Relaxed surfaces of HfTaMn4 (P-6m2)

Miller indices refer to the conventional cell with roughly a = 4.8 Å, c = 8.0 Å. A slab's termination, or an adsorbate's site, needn't be the most stable one. Unless it was free, the lattice is the bulk crystal's, which may come from another functional.

A (11-20) slab (12 Hf, 48 Mn and 12 Ta atoms, net moment 0.5 μB), relaxed in r2SCAN with the first 24 atoms held:
72
Lattice="8.1051 0 0 0 8.671 0 0 0 29.1072" pbc="T T F"
Mn 0 6.461 12.622
Mn 4.053 7.979 12.631
Mn 0 2.126 12.663
Mn 4.053 3.643 12.655
Mn 0 0.059 13.924
Ta 2.635 1.504 13.924
Ta 5.47 1.504 13.924
Hf 1.51 4.275 13.924
Hf 6.596 4.275 13.924
Mn 4.053 5.739 13.924
Mn 2.033 7.23 13.924
Mn 6.072 7.23 13.924
Mn 0 2.126 15.184
Mn 4.053 3.643 15.192
Mn 0 6.461 15.225
Mn 4.053 7.979 15.216
Mn 4.053 1.404 16.485
Mn 2.033 2.895 16.485
Mn 6.072 2.895 16.485
Mn 0 4.394 16.485
Ta 2.635 5.84 16.485
Ta 5.47 5.84 16.485
Hf 1.51 8.61 16.485
Hf 6.596 8.61 16.485
Mn 0 2.277 7.384
Mn 4.053 3.18 7.379
Mn 0 6.322 7.368
Mn 4.053 8.279 7.39
Mn 0 0.078 8.772
Mn 4.053 5.714 8.758
Mn 2.038 7.247 8.822
Mn 6.067 7.247 8.822
Hf 1.546 4.238 8.86
Hf 6.56 4.238 8.86
Ta 2.613 1.511 8.984
Ta 5.492 1.511 8.984
Mn 0 2.13 10.023
Mn 4.053 3.642 10.044
Mn 0 6.458 10.059
Mn 4.053 7.951 10.073
Mn 4.053 1.41 11.403
Mn 2.023 2.902 11.394
Mn 6.082 2.902 11.394
Mn 0 4.389 11.37
Ta 2.626 5.821 11.37
Ta 5.479 5.821 11.37
Hf 1.513 8.616 11.394
Hf 6.592 8.616 11.394
Mn 0 2.127 17.809
Mn 4.053 3.642 17.781
Mn 0 6.475 17.755
Mn 4.053 7.992 17.753
Mn 4.053 5.756 18.949
Hf 1.514 4.289 19.035
Hf 6.591 4.289 19.035
Mn 2.031 7.216 18.99
Mn 6.074 7.216 18.99
Mn 0 0.056 19.088
Ta 2.628 1.458 19.055
Ta 5.477 1.458 19.055
Mn 4.053 3.68 20.32
Mn 0 2.141 20.369
Mn 0 6.485 20.416
Mn 4.053 7.931 20.383
Ta 2.666 5.778 21.349
Ta 5.439 5.778 21.349
Hf 1.58 8.497 21.485
Hf 6.525 8.497 21.485
Mn 4.053 1.334 21.568
Mn 2.044 2.878 21.622
Mn 6.061 2.878 21.622
Mn 0 4.54 21.754

A (10-11) slab (12 Hf, 48 Mn and 12 Ta atoms), relaxed in r2SCAN with the first 24 atoms held:
72
Lattice="9.5881 0 0 2.7367 9.6921 0 0 0 25.9074" pbc="T T F"
Mn 7.547 0.459 11.374
Ta 2.227 4.595 11.403
Mn 8.915 5.305 11.374
Ta 3.596 9.442 11.403
Mn 5.133 1.14 11.73
Mn 6.502 5.986 11.73
Mn 2.735 1.804 12.077
Hf 9.496 2.497 12.103
Mn 4.103 6.65 12.077
Hf 10.864 7.343 12.103
Ta 4.624 3.919 12.758
Ta 5.992 8.765 12.758
Mn 7.525 4.322 13.342
Mn 8.893 9.168 13.342
Mn 6.851 1.997 13.371
Mn 8.22 6.843 13.371
Mn 8.57 0.17 13.673
Mn 9.938 5.016 13.673
Mn 1.38 0.846 13.995
Mn 2.057 3.2 13.972
Mn 2.748 5.692 13.995
Mn 3.426 8.046 13.972
Hf 4.207 1.283 14.533
Hf 5.575 6.129 14.533
Mn 0.952 2.328 7.388
Mn 2.32 7.174 7.388
Ta 3.606 1.646 7.77
Mn 7.89 3.073 7.826
Ta 4.974 6.492 7.77
Mn 9.258 7.919 7.826
Mn 5.484 3.701 8.109
Mn 6.852 8.547 8.109
Hf 2.717 4.446 8.258
Hf 4.085 9.292 8.258
Ta 5.946 0.978 9.005
Ta 7.314 5.824 9.005
Mn 8.895 1.396 9.411
Mn 10.263 6.242 9.411
Mn 9.601 3.936 9.485
Mn 10.969 8.782 9.485
Mn 1.714 2.125 9.823
Mn 3.082 6.971 9.823
Mn 3.407 0.277 10.132
Mn 4.775 5.123 10.132
Mn 4.123 2.79 10.151
Mn 5.491 7.636 10.151
Hf 6.925 3.225 10.671
Hf 8.294 8.071 10.671
Ta 9.081 2.667 15.242
Ta 10.449 7.513 15.242
Mn 6.171 3.379 15.268
Mn 7.539 8.225 15.268
Mn 3.754 4.029 15.564
Mn 5.122 8.875 15.564
Mn 1.366 4.731 15.945
Mn 2.734 9.577 15.945
Hf 6.778 0.55 15.985
Hf 8.146 5.396 15.985
Ta 1.879 1.966 16.595
Ta 3.248 6.812 16.595
Mn 4.69 2.406 17.239
Mn 6.058 7.252 17.239
Mn 4.013 0.094 17.251
Mn 5.382 4.94 17.251
Mn 7.202 3.029 17.537
Mn 8.57 7.875 17.537
Mn 9.006 1.262 17.855
Mn 9.677 3.713 17.887
Mn 10.374 6.108 17.855
Mn 11.045 8.559 17.887
Hf 2.888 4.214 18.249
Hf 4.257 9.06 18.249

A (11-22) slab (12 Hf, 48 Mn and 12 Ta atoms, net moment 1.4 μB), relaxed in r2SCAN with the first 24 atoms held:
72
Lattice="8.671 0 0 0 9.5881 0 0 0 27.233" pbc="T T F"
Mn 0.059 4.105 11.83
Mn 1.404 8.899 11.83
Hf 4.275 2.829 12.637
Ta 5.84 7.701 12.588
Mn 3.643 0.002 12.923
Mn 7.23 2.387 12.916
Mn 2.126 4.778 12.895
Mn 6.461 4.8 12.93
Mn 2.895 7.192 12.909
Mn 7.979 9.577 12.902
Ta 1.504 1.878 13.238
Hf 8.61 6.749 13.189
Mn 5.739 0.679 13.995
Mn 4.394 5.473 13.995
Hf 8.61 4.197 14.802
Ta 1.504 9.069 14.753
Mn 3.643 1.357 15.067
Mn 7.979 1.37 15.088
Mn 2.895 3.755 15.081
Mn 6.461 6.147 15.06
Mn 2.126 6.168 15.095
Mn 7.23 8.56 15.074
Ta 5.84 3.246 15.403
Hf 4.275 8.118 15.354
Mn 0.082 1.211 7.397
Mn 1.395 6.316 7.361
Hf 4.26 0.102 8.37
Mn 6.488 2.095 8.528
Ta 5.851 4.912 8.52
Mn 2.138 1.916 8.55
Mn 2.908 4.467 8.574
Mn 7.964 6.737 8.584
Mn 3.625 6.871 8.574
Mn 7.214 9.208 8.631
Hf 8.613 4.02 8.83
Ta 1.554 8.698 8.999
Mn 4.393 2.659 9.673
Mn 5.721 7.478 9.69
Hf 8.6 1.465 10.469
Ta 1.47 6.312 10.455
Mn 2.114 3.409 10.744
Mn 6.458 3.46 10.694
Mn 3.651 8.227 10.738
Mn 2.884 1.009 10.771
Mn 7.251 5.818 10.806
Mn 7.97 8.193 10.775
Hf 4.278 5.386 11.041
Ta 5.796 0.522 11.055
Mn 1.409 2.036 16.143
Mn 0.053 6.841 16.148
Ta 5.785 0.825 16.938
Hf 4.289 5.552 16.967
Mn 2.894 0.324 17.215
Mn 7.952 2.75 17.219
Mn 7.255 5.107 17.193
Mn 2.108 7.532 17.243
Mn 3.66 2.738 17.261
Mn 6.454 7.489 17.305
Ta 1.458 4.633 17.489
Hf 8.592 9.47 17.465
Mn 4.393 8.308 18.339
Mn 5.724 3.481 18.378
Ta 1.522 2.16 18.878
Hf 8.628 6.85 19.071
Mn 7.274 1.664 19.377
Mn 2.915 6.549 19.397
Mn 3.425 4.087 19.491
Mn 8.149 4.151 19.488
Ta 5.861 5.971 19.457
Mn 6.532 8.796 19.537
Mn 1.89 9.094 19.502
Hf 4.239 1.252 19.585

A (21-30) slab (16 Hf, 64 Mn and 16 Ta atoms, net moment 2.3 μB), relaxed in r2SCAN with the first 38 atoms held:
96
Lattice="8.1051 0 0 0 13.4217 0 0 0 27.7769" pbc="T T F"
Mn 2.033 7.472 11.41
Mn 6.072 7.472 11.41
Mn 0 12.724 11.638
Mn 0 5.982 11.664
Mn 4.053 11.264 11.927
Ta 2.635 4.619 12.004
Ta 5.47 4.619 12.004
Hf 1.51 1.653 12.464
Hf 6.596 1.653 12.464
Mn 0 8.441 12.555
Mn 4.053 0.276 12.801
Mn 4.053 6.969 12.817
Mn 2.033 12.228 13.065
Mn 6.072 12.228 13.065
Mn 0 4.058 13.292
Mn 0 10.738 13.319
Mn 4.053 2.599 13.582
Ta 2.635 9.374 13.658
Ta 5.47 9.374 13.658
Hf 1.51 6.409 14.119
Hf 6.596 6.409 14.119
Mn 0 13.197 14.21
Mn 4.053 5.032 14.456
Mn 4.053 11.725 14.472
Mn 2.033 3.562 14.72
Mn 6.072 3.562 14.72
Mn 0 8.814 14.947
Mn 0 2.072 14.973
Mn 4.053 7.355 15.236
Ta 2.635 0.709 15.313
Ta 5.47 0.709 15.313
Hf 1.51 11.164 15.773
Hf 6.596 11.164 15.773
Mn 0 4.531 15.864
Mn 4.053 3.059 16.126
Mn 4.053 9.788 16.111
Mn 2.033 8.318 16.374
Mn 6.072 8.318 16.374
Mn 0 7.401 7.469
Hf 1.511 0.861 7.653
Hf 6.594 0.861 7.653
Mn 4.053 6.448 7.677
Mn 4.053 12.875 7.786
Mn 2.025 11.382 8.123
Mn 6.08 11.382 8.123
Mn 0 3.251 8.241
Mn 0 9.832 8.328
Mn 4.053 1.711 8.61
Ta 2.595 8.49 8.836
Ta 5.51 8.49 8.836
Hf 1.525 5.6 9.18
Hf 6.58 5.6 9.18
Mn 0 12.372 9.207
Mn 4.053 10.83 9.445
Mn 4.053 4.231 9.563
Mn 2.029 2.738 9.756
Mn 6.076 2.738 9.756
Mn 0 1.248 10
Mn 0 7.928 9.979
Mn 4.053 6.524 10.268
Ta 2.614 13.294 10.334
Ta 5.491 13.294 10.334
Hf 1.503 10.301 10.833
Hf 6.603 10.301 10.833
Mn 0 3.71 10.87
Mn 4.053 2.201 11.158
Mn 4.053 8.945 11.164
Mn 0 0.155 16.625
Mn 0 6.839 16.665
Mn 4.053 12.138 16.933
Ta 2.64 5.506 16.951
Ta 5.465 5.506 16.951
Hf 1.515 2.488 17.442
Hf 6.59 2.488 17.442
Mn 0 9.285 17.537
Mn 4.053 1.113 17.699
Mn 4.053 7.86 17.778
Mn 2.018 13.007 18.051
Mn 6.087 13.007 18.051
Mn 0 11.543 18.231
Mn 0 4.921 18.338
Ta 2.639 10.182 18.463
Ta 5.466 10.182 18.463
Mn 4.053 3.506 18.556
Hf 1.57 7.334 19.038
Hf 6.535 7.334 19.038
Mn 0 0.624 19.259
Mn 4.053 5.984 19.432
Mn 4.053 12.395 19.619
Mn 2.071 4.415 19.671
Mn 6.034 4.415 19.671
Ta 2.736 1.556 19.853
Ta 5.37 1.556 19.853
Mn 0 9.548 20.048
Mn 0 2.878 20.116
Mn 4.053 8.645 20.298
